Relaxed structures: NiSb3 with Zn on 4 of 8 Ni sites and Pb on 7 of 24 Sb sites

The cell and atoms relaxed within their starting symmetry. The learned potential PET-MAD chose the sites of any additives.

The crystal (Ni4Pb7Sb17Zn4), relaxed in r2SCAN:
32
Lattice="9.5956 -0.0392 0.0122 -0.0389 9.5136 -0.0002 0.0122 -0.0004 9.476" pbc="T T T"
Pb 6.597 1.401 0.018
Sb 6.234 7.873 0.02
Sb 3.278 7.989 0.008
Sb 3.512 1.346 0.069
Sb 3.331 4.858 1.418
Sb 9.43 3.319 1.461
Sb 6.227 4.558 1.5
Sb 0.106 6.288 1.614
Zn 2.287 2.463 2.119
Ni 2.451 7.073 2.264
Ni 7.279 2.427 2.453
Zn 7.055 7.006 2.514
Pb 1.39 9.388 3.122
Sb 7.974 0.099 3.243
Pb 4.886 1.59 3.287
Sb 4.576 8.024 3.29
Pb 1.503 3.056 4.777
Sb 8.021 3.24 4.763
Sb 8.257 6.122 4.821
Pb 1.794 6.234 4.755
Sb 8.128 0.085 6.16
Sb 4.598 8.145 6.16
Sb 1.389 9.346 6.203
Sb 4.909 1.564 6.345
Ni 7.25 2.287 7.027
Zn 7.02 7.251 6.968
Ni 2.483 7.245 7.193
Zn 2.28 2.215 7.396
Pb 6.207 4.62 7.894
Sb 3.144 4.893 7.949
Sb 9.4 3.227 8.028
Pb 0.084 6.353 8.015
